Relaxed structures: GaAs0.375P0.625/In0.0625Ga0.9375P on GaP(001)

Each layer is strained to the substrate's lattice, and an alloy is one quasirandom cell.

A superlattice of the two layers (As11Ga46In2P37), relaxed in r2SCAN:
96
Lattice="7.6863 0 0 0 7.6863 0 0 0 33.2261" pbc="T T T"
Ga 7.641 0 0.66
Ga 7.641 3.843 0.671
Ga 3.889 3.854 0.735
Ga 3.889 7.674 0.688
As 1.903 3.852 2.1
P 5.784 3.851 2.102
As 1.912 7.676 2.08
P 5.776 7.678 2.082
Ga 5.771 1.917 3.436
Ga 1.917 1.916 3.514
Ga 5.808 5.769 3.471
Ga 1.876 5.769 3.55
As 3.862 1.92 4.921
As 7.668 1.919 4.926
As 3.859 5.765 4.918
P 7.667 5.767 4.909
Ga 7.679 3.895 6.319
Ga 7.679 7.633 6.32
Ga 3.849 3.845 6.372
Ga 3.849 7.684 6.372
P 1.903 3.858 7.701
P 5.781 3.858 7.701
P 1.902 7.67 7.696
P 5.783 7.67 7.695
Ga 1.866 1.917 9.038
Ga 5.816 1.917 9.02
Ga 1.914 5.768 9.084
Ga 5.772 5.768 9.066
As 3.853 1.91 10.423
P 7.672 1.917 10.439
P 3.856 5.775 10.418
P 7.673 5.767 10.439
Ga 7.645 3.843 11.79
Ga 3.887 3.895 11.793
Ga 3.884 7.633 11.839
Ga 7.643 7.683 11.802
As 1.932 3.859 13.19
P 5.757 3.858 13.185
As 1.91 7.665 13.234
P 5.775 7.667 13.225
Ga 5.741 1.938 14.539
Ga 1.948 1.938 14.627
Ga 5.794 5.742 14.594
Ga 1.888 5.741 14.685
As 7.664 2.014 15.977
P 7.661 5.67 15.999
As 3.868 1.921 16.079
As 3.864 5.765 16.078
Ga 3.856 3.846 17.538
Ga 7.671 3.878 17.494
Ga 3.858 7.684 17.544
In 7.675 7.653 17.49
P 1.911 3.852 18.869
P 5.774 3.851 18.896
P 2.002 7.683 18.955
P 5.687 7.683 18.982
Ga 1.928 1.941 20.26
Ga 5.76 1.941 20.279
Ga 1.936 5.749 20.273
Ga 5.752 5.749 20.292
P 0.005 1.924 21.623
P 3.839 1.937 21.628
P 0.005 5.765 21.625
P 3.839 5.753 21.644
Ga 0.002 0.002 22.985
Ga 3.842 0.005 22.98
Ga 0.002 3.844 22.985
Ga 3.842 3.841 22.98
P 1.924 0.002 24.347
P 5.763 0.002 24.346
P 1.937 3.843 24.325
P 5.751 3.843 24.324
Ga 1.94 1.937 25.687
Ga 5.747 1.937 25.691
Ga 1.94 5.751 25.687
Ga 5.747 5.751 25.69
P 0.003 2.011 26.996
P 0.003 5.677 26.998
P 3.84 1.92 27.08
P 3.84 5.767 27.08
Ga 0.005 3.842 28.44
Ga 3.839 3.844 28.441
In 0.008 0.002 28.458
Ga 3.839 0.001 28.452
P 1.925 3.842 29.82
P 5.763 3.842 29.797
P 2.021 0.002 29.918
P 5.668 0.003 29.895
Ga 1.947 1.945 31.226
Ga 5.739 1.945 31.196
Ga 1.944 5.742 31.219
Ga 5.745 5.742 31.186
P 7.67 1.926 32.536
P 7.671 5.76 32.534
P 3.86 1.947 32.599
P 3.862 5.739 32.579
